Relaxed structures: amorphous SiO2/HfO2 with an oxide layer of 50% B and 50% W

Each slab has the added oxide between SiO2 below and HfO2 above. Learned potentials melted, quenched and relaxed it. DFT then relaxed only its middle, for up to 12 steps.

A slab (B4Hf24O114Si24W4), relaxed in r2SCAN:
170
Lattice="10.5 0 0 0 10.5 0 0 0 30" pbc="T T F"
O 6.88 1.986 5.409
O 9.453 3.037 5.399
O 0.9 5.006 5.503
O 8.8 5.603 5.623
O 7.811 8.13 5.644
O 8.746 0.333 5.782
O 3.539 5.602 5.8
O 6.226 5.941 5.902
Si 8.409 1.913 5.985
Si 9.922 4.499 6.019
O 1.839 7.519 6.013
O 4.389 0.881 6.062
O 4.967 3.49 6.108
Si 7.684 6.596 6.246
Si 5.539 1.998 6.332
Si 2.026 5.938 6.266
O 10.185 8.838 6.332
O 2.057 10.131 6.314
Si 4.941 5.082 6.419
Si 8.664 9.329 6.392
Si 1.22 8.806 6.756
Si 3.386 0.126 7.103
O 8.416 2.32 7.556
O 10.035 4.465 7.648
O 3.985 9.291 7.789
O 5.978 1.661 7.878
O 1.813 5.718 7.867
O 7.998 6.759 7.86
O 8.048 9.364 7.913
O 4.933 5.23 8.022
O 3.024 1.074 8.347
O 1.68 3.224 8.445
O 1.264 8.725 8.377
Si 0.859 4.606 8.562
O 5.887 7.891 8.571
Si 7.259 2.281 8.671
Si 7.469 8.053 8.712
Si 4.512 8.521 9.09
Si 2.773 2.356 9.262
O 6.714 3.687 9.308
Si 5.228 4.37 9.364
O 4.132 3.186 9.521
O 3.545 7.312 9.511
O 10.214 10.317 9.687
O 7.837 1.306 9.812
Si 0.796 9.12 9.847
O 0.233 4.887 10.022
O 7.875 8.087 10.263
O 4.883 9.518 10.366
Si 9.137 0.693 10.548
O 5.048 5.435 10.602
O 0.111 7.883 10.643
O 2.175 1.85 10.678
Si 3.685 6.316 10.784
O 2.104 9.436 10.777
O 2.507 5.248 10.922
O 10.018 1.909 11.105
Si 1.001 4.974 11.441
Si 0.996 2.087 11.747
O 8.514 10.228 11.686
Si 7.928 8.722 11.756
O 3.46 7.323 12.031
Si 5.189 9.74 11.951
Si 0.007 7.59 12.248
Si 2.6 8.725 12.173
O 1.018 3.612 12.26
O 5.725 0.712 12.445
O 0.332 6.031 12.443
O 6.415 8.737 12.359
O 8.978 7.898 12.689
O 3.785 9.648 12.786
O 1.216 8.423 12.98
O 1.135 1.194 13.083
O 4.379 2.765 13.634
W 5.613 1.666 14.041
O 9.538 1.612 14.054
B 0.405 1.762 14.127
O 7.329 2.332 14.127
B 8.517 2.025 14.841
O 0.992 2.563 15.026
O 5.246 0.424 15.297
O 1.002 10.053 15.761
O 1.495 5.254 15.898
O 5.424 2.838 15.953
O 8.532 2.121 16.177
B 2.201 6.222 16.296
O 10.256 7.609 16.317
O 8.508 9.872 16.543
Hf 1.663 3.252 16.716
O 3.024 7.085 16.727
O 5.932 5.545 16.918
O 2.871 1.57 16.961
O 7.554 7.357 17.028
O 3.344 9.696 16.953
W 1.571 0.113 17.256
O 3.424 4.248 17.342
W 9.082 8.335 17.31
Hf 4.792 0.605 17.361
W 5.326 3.886 17.358
O 0.514 1.709 17.566
Hf 8.767 1.058 17.829
B 6.54 6.637 17.753
O 6.775 0.527 18.112
O 6.991 3.459 18.078
O 10.269 10.041 18.125
O 5.472 7.435 18.332
O 4.826 2.298 18.528
O 1.066 4.044 18.514
Hf 3.397 8.249 18.477
O 7.212 6.018 18.941
O 1.588 6.747 18.858
O 1.911 9.648 18.946
O 9.452 7.806 19.096
O 4.714 9.888 19.07
O 4.818 4.755 19.301
Hf 2.751 5.091 19.278
O 9.164 2.588 19.373
Hf 7.896 4.239 19.644
O 8.59 10.414 19.906
Hf 6.548 10.239 20.018
O 3.715 6.921 20.067
Hf 0.417 3.223 20.247
O 2.932 3.216 20.232
O 9.551 4.969 20.332
Hf 5.666 6.621 20.29
Hf 0.186 6.691 20.271
Hf 0.084 10.06 20.255
Hf 4.843 3.034 20.459
O 0.885 1.312 20.786
O 6.23 1.515 20.868
O 1.416 5.046 20.913
O 6.506 8.363 20.87
O 6.462 4.657 20.991
O 0.909 8.41 20.994
O 5.159 3.137 22.567
O 10.408 3.132 22.558
O 5.159 6.637 22.566
O 10.407 6.636 22.559
O 5.16 10.14 22.566
O 10.409 10.137 22.563
O 2.439 3.139 22.754
O 7.688 3.139 22.76
O 2.438 6.637 22.758
O 7.688 6.641 22.766
O 2.44 10.136 22.757
O 7.69 10.142 22.761
Hf 1.325 1.387 23.04
Hf 6.574 1.39 23.05
Hf 1.326 4.886 23.041
Hf 1.326 8.387 23.042
Hf 6.577 8.391 23.049
Hf 6.576 4.889 23.051
Hf 3.91 3.137 24.149
Hf 9.164 3.137 24.147
Hf 3.912 10.137 24.149
Hf 9.164 10.139 24.149
Hf 3.913 6.636 24.15
Hf 9.166 6.637 24.15
O 5.21 1.387 24.526
O 10.462 1.388 24.519
O 5.211 4.888 24.525
O 10.462 4.885 24.515
O 5.21 8.386 24.522
O 10.462 8.382 24.518
O 2.767 1.389 24.565
O 8.019 1.39 24.574
O 2.767 4.887 24.571
O 8.021 4.888 24.576
O 2.768 8.388 24.572
O 8.02 8.393 24.576

A slab (B4Hf24O114Si24W4), relaxed in r2SCAN:
170
Lattice="10.5 0 0 0 10.5 0 0 0 30" pbc="T T F"
O 8.882 0.385 5.155
O 0.942 1.291 5.249
O 3.593 0.827 5.383
O 0.524 9.231 5.378
O 6.196 0.616 5.468
O 0.556 6.672 5.61
Si 10.387 0.167 5.735
O 7.774 2.646 5.948
O 2.601 3.229 5.891
Si 7.65 1.052 6.001
Si 2.325 1.642 5.992
O 9.667 4.363 6.107
O 2.803 8.039 6.114
Si 1.197 8.036 6.231
O 5.389 7.23 6.297
Si 4.857 0.524 6.366
O 7.023 5.058 6.371
Si 8.195 3.984 6.727
O 4.294 5.002 6.702
Si 0.125 5.529 6.676
Si 5.708 5.776 6.959
Si 4.173 8.086 6.975
Si 2.924 4.26 7.106
O 4.696 9.592 7.067
O 10.269 0.291 7.346
O 1.544 5.079 7.336
O 7.701 0.554 7.553
O 2.305 1.253 7.595
O 4.858 1.587 7.624
O 9.619 6.216 7.77
O 0.794 8.129 7.828
O 8.791 8.791 8.25
O 8.339 3.732 8.324
Si 8.999 10.402 8.256
Si 3.509 1.893 8.501
O 3.242 3.494 8.511
O 5.988 5.991 8.547
O 3.883 7.493 8.469
Si 9.894 7.629 8.506
Si 4.973 6.861 9.512
O 9.352 0.467 9.707
O 3.65 1.421 10.008
Si 8.389 3.911 9.957
O 10.142 7.178 10.036
O 9.937 4.396 10.227
O 5.808 8.1 10.162
O 7.887 2.448 10.551
O 4.177 5.946 10.599
O 7.538 5.059 10.805
Si 8.409 0.945 10.926
Si 10.459 5.809 10.891
O 1.558 5.691 11.093
O 7.42 10.15 11.141
O 1.46 1.563 11.335
Si 3.039 2.002 11.393
Si 6.546 8.771 11.449
O 3.194 3.607 11.538
Si 3.047 5.232 11.543
O 7.332 7.495 12.117
O 9.391 1.222 12.203
Si 7.905 5.94 12.178
O 9.533 6.047 12.208
Si 0.452 0.868 12.376
O 5.412 9.362 12.426
O 0.472 9.734 12.443
O 3.857 1.171 12.512
O 2.932 9.249 12.954
O 3.274 5.788 13.071
Si 4.23 10.215 13.106
O 0.589 4.285 13.512
O 7.42 5.168 13.515
Si 1.445 8.987 13.488
O 1.302 7.39 13.711
O 1.075 1.407 13.799
O 5.711 3.11 13.832
W 2.665 6.518 14.71
O 4.561 10.35 14.663
O 8.886 3.504 14.899
W 6.858 3.821 14.861
O 1.194 9.612 14.985
W 0.039 4.189 15.116
O 7.316 9.635 15.087
O 4.18 7.365 15.166
O 9.182 8.217 15.312
B 7.863 8.385 15.435
O 2.227 4.995 15.459
W 1.215 1.002 15.626
O 6.083 5.005 15.913
Hf 5.35 9.089 15.904
O 0.81 2.792 16.015
O 10.167 5.79 15.959
O 6.905 7.562 16.039
O 6.894 2.41 16.185
O 1.796 7.422 16.292
O 2.692 0.891 16.438
O 10.238 0.375 16.509
Hf 8.051 0.359 16.696
Hf 0.048 8.617 16.754
B 9.8 5.801 17.343
O 6.289 10.279 17.336
O 4.215 9.038 17.528
Hf 6.306 6.241 17.689
O 4.435 6.296 17.873
O 9.618 7.054 17.866
O 8.848 9.409 17.869
O 9.585 4.655 17.958
O 4.507 3.525 18.087
Hf 2.895 7.513 18.105
O 8.128 1.618 18.192
O 1.377 9.118 18.236
Hf 6.213 2.61 18.346
O 2.14 3.216 18.4
O 7.024 4.565 18.523
B 3.368 3.716 18.773
O 6.643 7.89 18.842
O 1.716 6.312 19.084
Hf 5.38 9.644 19.181
O 5.255 1.107 19.314
Hf 8.679 8.167 19.755
Hf 8.721 4.406 19.852
O 3.411 8.482 19.923
Hf 8.768 1.012 19.983
O 9.999 2.593 20.001
B 0.723 6.287 20.006
O 3.299 4.264 20.067
Hf 1.442 3.074 20.22
Hf 1.493 9.649 20.188
O 7.335 9.902 20.222
O 10.032 10.001 20.173
O 2.159 1.029 20.309
O 7.327 2.764 20.253
O 0.269 5.019 20.405
O 8.009 6.273 20.362
O 0.152 7.51 20.356
O 5.081 6.318 21.357
O 4.982 9.816 21.367
O 4.931 2.8 21.584
O 8.399 4.401 21.945
O 8.378 8.217 21.9
Hf 3.967 1.108 21.974
O 8.383 1.073 21.968
O 2.474 2.882 22.04
Hf 4.026 4.628 22.008
Hf 3.98 7.973 22.025
O 2.5 9.644 22.045
O 2.647 6.337 22.074
Hf 6.915 2.81 22.308
Hf 6.915 6.313 22.307
Hf 6.915 9.811 22.311
O 6.025 1.06 22.933
O 6.027 4.561 22.926
O 6.024 8.061 22.934
O 0 2.801 22.964
O -0.001 6.306 22.967
O -0.001 9.805 22.976
Hf 9.437 1.059 23.68
Hf 9.439 4.559 23.667
Hf 9.437 8.059 23.676
O 3.077 1.057 23.853
Hf 1.751 2.806 23.9
O 3.079 4.561 23.852
Hf 1.752 6.307 23.902
O 3.081 8.059 23.864
Hf 1.752 9.805 23.906
O 8.223 2.808 24.027
O 8.221 6.303 24.023
O 8.22 9.805 24.033
O 0.712 1.059 24.749
O 0.712 4.554 24.74
O 0.711 8.053 24.747

A slab (B4Hf24O114Si24W4), relaxed in r2SCAN:
170
Lattice="10.5 0 0 0 10.5 0 0 0 30" pbc="T T F"
O 8.595 2.858 5.339
O 0.786 3.398 5.515
O 10.207 0.818 5.603
O 5.875 2.416 5.66
O 2.65 5.409 5.677
O 3.262 2.797 5.814
Si 10.053 2.413 5.941
O 3.583 8.041 5.887
O 1.741 9.798 5.879
O 4.184 0.282 6.099
Si 7.246 3.088 6.24
Si 2.167 3.931 6.218
Si 4.482 1.883 6.344
O 9.866 8.601 6.297
Si 0.245 10.005 6.413
O 7.181 4.684 6.522
O 5.073 6.066 6.451
Si 3.532 6.531 6.491
O 7.477 7.368 6.489
Si 3.209 9.513 6.474
Si 6.567 6.095 7.025
Si 8.673 8.107 7.321
O 7.49 2.323 7.649
O 10.048 2.59 7.551
O 4.572 2.184 7.933
O 2.063 4.099 7.853
O 2.935 6.519 8.011
O 0.291 10.341 8.003
O 3.147 9.309 8.077
O 8.343 9.506 8.116
Si 8.811 2.454 8.571
O 6.499 6.269 8.646
O 8.938 7.068 8.59
Si 2.335 5.307 8.923
Si 9.527 10.202 9.013
O 2.535 1.075 9.312
Si 4.085 1.651 9.38
O 8.818 3.789 9.438
O 9.025 1.156 9.49
Si 3.151 10.05 9.486
Si 7.669 6.807 9.648
O 4.678 0.142 9.749
O 0.978 5.653 9.709
O 3.495 5.091 10.022
O 9.976 9.379 10.32
O 7.235 8.205 10.379
O 4.276 2.646 10.607
O 2.545 9.176 10.7
O 7.919 5.694 10.814
Si 8.673 4.251 10.966
Si 0.654 5.724 11.298
O 7.327 0.337 11.419
Si 3.627 5.572 11.559
O 10.358 7.082 11.579
O 7.932 3.032 11.725
O 10.123 4.519 11.665
O 4.427 6.955 11.736
Si 7.244 9.22 11.665
Si 10.037 8.64 11.763
O 2.073 5.66 12.104
Si 4.455 2.92 12.196
Si 7.265 1.678 12.339
O 4.564 4.519 12.338
Si 2.29 9.511 12.283
O 2.532 0.582 12.494
O 8.604 8.831 12.488
O 5.89 8.999 12.504
O 5.731 2.076 12.651
O 0.749 9.222 12.657
Si 4.74 7.968 12.96
O 3.328 8.716 13.222
O 3.292 2.589 13.27
B 2.81 1.359 13.577
O 7.873 1.383 13.806
O 5.263 7.256 14.308
O 2.642 0.998 14.865
O 8.111 4.028 14.958
O 7.777 6.362 14.964
B 8.516 5.277 15.311
Hf 7.557 2.289 15.485
O 5.522 2.521 15.682
W 6.394 7.328 15.842
O 7.028 8.906 15.817
B 2.221 0.223 15.899
O 9.671 5.418 16.037
O 5.248 5.23 16.11
O 2.521 9.431 16.107
O 9.203 1.446 16.3
O 10.415 9.281 16.57
O 1.413 0.867 16.849
O 4.764 7.807 16.835
O 0.803 3.399 16.895
W 5.197 3.757 16.99
O 1.516 6.303 17.149
W 10.042 0.306 17.389
O 3.491 3.416 17.409
W 0.295 4.987 17.487
O 7 6.609 17.46
Hf 1.641 8.265 17.488
O 6.973 3.144 17.568
B 4.552 8.084 18.108
O 8.556 10.329 18.306
Hf 2.077 2.4 18.531
O 9.398 5.337 18.633
O 3.307 8.205 18.668
O 3.34 0.951 18.835
O 0.334 1.169 18.937
O 5.423 4.551 18.982
O 0.433 8.496 18.993
O 5.555 8.176 19.099
O 1.008 4.266 19.169
O 6.101 1.038 19.419
Hf 6.95 6.266 19.446
Hf 6.913 2.954 19.646
Hf 7.074 9.724 19.718
O 8.088 7.813 19.91
O 8.728 2.449 20.055
O 3.162 2.964 20.316
O 7.813 4.745 20.392
Hf 4.273 1.013 20.579
Hf 9.905 4.495 20.579
O 3.142 6.316 20.747
Hf 9.936 8.241 20.696
Hf 9.975 1.057 20.827
Hf 4.174 4.665 20.791
Hf 4.104 8.119 20.807
O 8.546 10.075 20.925
O 3.25 9.848 20.968
O 5.689 6.358 21.099
O 5.631 2.92 21.215
O 0.062 6.341 21.15
O 5.741 9.715 21.222
O 0.426 2.829 21.289
O 0.523 9.858 21.288
O 4.485 1.096 22.875
O 9.735 1.102 22.869
O 4.481 4.6 22.873
O 9.73 4.602 22.87
O 4.484 8.1 22.876
O 9.733 8.093 22.873
O 1.761 1.095 23.071
O 7.013 1.096 23.062
O 1.759 4.596 23.076
O 7.008 4.596 23.063
O 1.761 8.09 23.074
O 7.01 8.097 23.064
Hf 0.646 2.845 23.357
Hf 5.895 2.845 23.354
Hf 0.644 6.343 23.363
Hf 5.894 6.346 23.353
Hf 0.648 9.843 23.356
Hf 5.894 9.847 23.357
Hf 3.232 1.093 24.461
Hf 8.482 1.096 24.453
Hf 3.233 4.594 24.462
Hf 8.479 4.595 24.454
Hf 3.232 8.092 24.463
Hf 8.479 8.095 24.455
O 4.525 2.845 24.827
O 9.773 2.848 24.826
O 4.528 6.346 24.829
O 9.774 6.345 24.834
O 4.526 9.848 24.832
O 9.774 9.849 24.823
O 2.083 2.844 24.887
O 7.332 2.846 24.88
O 2.085 6.343 24.893
O 7.332 6.346 24.878
O 2.083 9.842 24.886
O 7.333 9.846 24.881

A slab (B4Hf24O114Si24W4), relaxed in r2SCAN:
170
Lattice="10.5 0 0 0 10.5 0 0 0 30" pbc="T T F"
O 2.804 2.815 5.398
O 8.186 3.61 5.379
O 5.684 2.677 5.545
O 4.209 0.537 5.609
O 9.304 6.249 5.636
O 0.268 4.088 5.719
O 7.726 0.898 5.763
O 0.856 7.983 5.821
Si 4.201 2.12 5.971
O 6.186 9.282 6.042
Si 7.235 2.443 6.054
Si 9.264 4.665 6.053
O 3.549 8.567 6.129
O 8.827 8.846 6.062
Si 1.425 3.113 6.29
Si 9.853 7.605 6.372
Si 4.667 9.713 6.43
Si 7.643 9.903 6.455
O 0.707 1.694 6.684
Si 2.077 8.446 6.804
O 1.689 9.894 7.409
O 4.124 2.274 7.577
O 8.797 4.752 7.607
O 7.365 2.613 7.676
O 1.978 3.761 7.675
O 7.049 7.222 7.948
Si 0.971 0.713 7.966
O 2.145 7.383 8.037
O 10.065 7.369 7.998
O 4.688 10.034 8.018
O 7.71 10.076 8.065
Si 2.926 2.761 8.544
Si 7.881 3.848 8.594
O 10.11 0.345 8.729
O 1.993 1.491 8.974
Si 0.854 7.152 9.002
O 6.623 4.708 9.06
Si 7.005 6.324 9.197
Si 8.683 10.379 9.295
Si 4.7 10.145 9.615
O 0.513 5.727 9.734
O 8.982 3.711 9.824
O 3.352 3.616 9.853
O 8.414 6.255 10.137
O 0.94 8.334 10.126
O 4.941 1.154 10.193
O 3.241 9.685 10.216
O 8.176 1.075 10.294
Si 9.568 5.165 10.326
O 5.874 6.726 10.325
O 8.816 9.095 10.286
O 5.788 9.305 10.482
O 2.992 7.053 10.811
Si 2.355 8.536 10.842
Si 5.938 7.938 11.346
Si 3.375 3.937 11.421
B 3.957 6.604 11.674
Si 5.098 1.487 11.781
Si 8.12 1.218 11.901
O 9.901 4.954 11.92
O 4.107 5.29 11.904
Si 8.6 8.841 11.857
O 1.884 3.978 12.087
O 4.204 2.771 12.154
O 7.284 7.996 12.215
O 6.626 1.739 12.252
O 4.687 7.581 12.338
O 9.86 8.103 12.539
O 1.95 8.919 12.451
O 9.309 2.069 12.644
O 8.398 10.27 12.59
O 4.367 0.319 12.669
Si 0.777 4.941 12.714
O 1.001 1.057 12.758
O 1.348 6.434 12.969
Si 0.79 7.924 13.182
B 10.33 1.441 13.32
Hf 2.649 0.28 13.544
O 0.423 4.416 14.262
O 10.252 1.165 14.698
O 2.985 1.894 14.736
O 0.793 8.326 14.735
O 5.403 3.371 14.957
O 8.455 5.707 15.21
O 2.862 9.711 15.24
O 8.872 2.875 15.623
W 9.629 4.542 15.56
B 9.728 1.747 15.796
W 4.129 2.71 15.857
O 2.32 6.571 15.853
W 2.093 8.342 16.185
O 3.219 4.024 16.668
O 10.069 1.404 17.043
O 4.827 1.461 17.029
O 10.331 4.89 17.151
O 3.614 8.136 17.257
Hf 3.471 5.942 17.477
O 0.852 8.661 17.465
O 5.395 5.3 17.66
O 6.736 2.58 18.546
O 1.883 5.723 18.701
B 6.145 5.772 18.656
O 6.609 7.099 18.731
O 6.301 10.256 18.834
W 5.365 1.494 18.905
Hf 10.031 1.559 19.008
O 8.915 10.224 18.991
O 9.053 3.398 19.074
O 9.481 6.799 19.206
O 3.908 10.35 19.202
O 4.101 2.736 19.273
Hf 10.455 4.897 19.323
O 4.064 6.804 19.272
Hf 5.038 8.573 19.344
Hf 10.289 8.735 19.258
O 1.025 2.947 19.359
O 0.84 0.131 19.627
O 6.627 5.071 19.785
Hf 7.584 3.29 20.428
O 1.337 8.264 20.395
Hf 7.826 6.828 20.471
Hf 7.566 10.274 20.527
Hf 2.578 3.342 20.592
Hf 2.524 6.574 20.572
Hf 2.503 10.15 20.595
O 6.21 1.497 20.697
O 6.468 8.523 20.771
O 8.853 1.541 20.895
O 1.132 5.036 20.937
O 8.827 5.001 21.027
O 3.765 8.513 21.046
O 8.983 8.59 20.992
O 3.724 4.933 21.09
O 3.13 1.485 21.169
O 2.464 3.244 22.688
O 7.715 3.252 22.691
O 2.469 6.75 22.687
O 7.717 6.748 22.693
O 7.718 10.248 22.692
O 2.467 10.255 22.692
O 4.993 3.247 22.885
O 10.242 3.249 22.888
O 4.995 6.75 22.889
O 10.245 6.747 22.881
O 4.997 10.249 22.883
O 10.245 10.248 22.89
Hf 3.878 1.497 23.176
Hf 9.13 1.498 23.176
Hf 3.882 4.998 23.171
Hf 9.129 4.998 23.176
Hf 3.883 8.5 23.173
Hf 9.131 8.497 23.176
Hf 1.216 3.247 24.275
Hf 6.463 3.247 24.276
Hf 1.217 6.746 24.271
Hf 6.467 6.747 24.279
Hf 1.217 10.248 24.277
Hf 6.466 10.248 24.275
O 7.758 1.5 24.647
O 2.511 4.997 24.641
O 2.511 8.5 24.643
O 7.761 8.498 24.649
O 0.068 1.499 24.703
O 2.51 1.5 24.651
O 5.317 1.497 24.702
O 0.07 5.001 24.701
O 5.319 4.998 24.7
O 7.76 5 24.651
O 0.07 8.495 24.702
O 5.32 8.502 24.703

A slab (B4Hf24O114Si24W4), relaxed in r2SCAN:
170
Lattice="10.5 0 0 0 10.5 0 0 0 30" pbc="T T F"
O 7.322 1.73 5.407
O 6.641 9.567 5.487
O 9.236 10.458 5.516
O 0.609 8.67 5.632
O 7.77 4.581 5.725
O 7.495 7.1 5.673
O 1.306 0.767 5.875
O 10.034 6.24 5.938
Si 7.697 0.242 5.959
O 2.22 6.694 6.132
O 4.83 7.526 6.074
Si 6.352 8.117 6.219
Si 0.179 10.134 6.17
O 3.028 2.708 6.346
Si 7.357 3.101 6.313
Si 8.454 5.959 6.315
O 4.219 4.967 6.435
Si 0.727 7.261 6.433
Si 3.73 6.478 6.699
O 5.844 3.1 6.931
Si 1.938 1.7 7.047
Si 4.263 3.494 7.102
O 8.655 2.882 7.242
O 7.672 0.173 7.593
O 0.671 2.4 7.848
O 6.643 8.289 7.802
O 0.143 10.117 7.8
O 8.443 6.073 7.948
O 0.541 7.594 8.033
O 2.887 0.908 8.134
O 3.634 6.554 8.297
Si 9.725 2.888 8.43
Si 7.491 9.409 8.602
O 3.903 3.24 8.694
Si 0.024 8.908 8.881
O 10.012 4.357 9.064
O 8.898 8.746 9.079
Si 3.5 1.809 9.354
Si 8.995 5.566 9.38
O 9.326 1.91 9.652
Si 3.219 6.596 9.866
O 6.62 9.728 9.929
O 4.622 0.918 10.049
O 2.151 5.375 9.995
O 0.573 9.722 10.143
O 10.095 6.371 10.272
O 7.854 5.012 10.385
O 2.469 2.282 10.476
O 2.368 7.887 10.466
Si 5.943 0.407 10.804
O 6.985 1.627 10.783
Si 0.818 5.443 10.919
O 4.459 6.497 10.948
Si 8.561 1.694 11.066
O 0.633 3.913 11.46
Si 0.199 10.297 11.606
O 9.126 0.267 11.668
Si 1.548 2.612 11.715
Si 8.002 4.478 11.94
O 8.698 3.006 12.001
Si 1.808 7.825 12.04
O 0.868 1.203 12.074
O 1.125 6.362 12.212
O 5.627 0.051 12.342
O 6.492 4.413 12.503
Si 4.521 6.938 12.54
O 0.863 9.082 12.46
O 8.844 5.586 12.746
O 5.598 8.079 12.945
O 3.118 7.625 12.95
O 2.438 2.98 13.06
O 4.797 5.668 13.521
B 5.958 4.942 13.64
Si 5.313 9.563 13.596
B 9.622 5.75 13.876
O 9.988 7.055 14.177
O 3.835 9.823 14.177
O 9.972 4.679 14.624
W 2.748 2.502 14.798
O 6.589 4.761 14.832
O 4.396 2.15 14.89
O 6.297 9.781 14.898
O 1.27 8.438 15.025
B 0.44 7.362 15.121
O 1.844 1.043 15.231
Hf 2.64 9.649 15.784
O 2.383 3.924 15.944
O 0.55 6.506 16.197
O 4.64 4.546 16.353
Hf 9.99 4.579 16.626
B 3.336 4.772 16.588
W 6.513 4.398 16.713
O 4.406 9.034 16.704
O 6.942 2.735 16.778
W 6.304 9.554 16.78
O 9.786 2.676 16.873
O 8.108 5.239 16.908
O 7.051 8.053 17.018
O 7.581 0.263 17.211
O 2.934 5.745 17.406
O 3.353 0.879 17.49
O 2.052 8.742 17.534
Hf 1.184 6.939 18.096
Hf 8.641 1.765 18.195
O 0.511 4.945 18.345
O 3.786 3.368 18.648
O 6.096 4.539 18.581
O 9.927 7.566 18.636
O 5.548 10.022 18.592
O 9.914 0.485 18.828
O 4.965 7.208 18.834
Hf 3.667 8.852 18.816
W 3.337 1.689 19.088
O 8.823 3.66 19.325
Hf 3.74 5.42 19.374
O 1.653 2.199 19.543
O 2.582 7.22 19.536
O 7.17 1.831 19.838
O 2.536 10.355 19.786
Hf 7.158 4.054 20.23
Hf 0.468 3.989 20.263
O 7.613 6.053 20.34
Hf 6.322 0.085 20.393
Hf 0.613 0.384 20.374
O 2.287 4.701 20.38
Hf 9.204 7.472 20.378
O 7.49 8.825 20.351
O 4.604 1.479 20.452
Hf 6.043 7.345 20.463
O 5.044 5.538 20.914
O 10.09 5.681 20.938
O 4.858 9.059 20.866
O 10.204 2.119 21.001
O 10.177 9.153 20.958
O 0.892 0.337 22.562
O 6.141 0.338 22.552
O 0.89 3.835 22.559
O 6.139 3.84 22.552
O 0.892 7.341 22.558
O 6.14 7.337 22.55
O 3.613 0.341 22.745
O 3.61 3.838 22.744
O 8.863 7.341 22.747
O 8.866 0.338 22.752
O 8.864 3.84 22.752
O 3.614 7.339 22.752
Hf 4.729 2.09 23.031
Hf 9.981 2.089 23.044
Hf 4.727 5.588 23.034
Hf 9.977 5.592 23.037
Hf 4.73 9.09 23.032
Hf 9.982 9.089 23.043
Hf 2.148 0.338 24.143
Hf 7.393 0.337 24.138
Hf 2.143 3.837 24.142
Hf 7.391 3.838 24.138
Hf 2.143 7.338 24.142
Hf 7.39 7.338 24.137
O 0.849 2.09 24.52
O 6.097 2.091 24.505
O 0.846 5.593 24.51
O 6.093 5.589 24.509
O 0.851 9.088 24.517
O 6.098 9.09 24.506
O 3.293 2.089 24.561
O 8.538 2.088 24.565
O 3.288 5.585 24.562
O 8.536 5.591 24.561
O 3.294 9.092 24.561
O 8.539 9.086 24.565
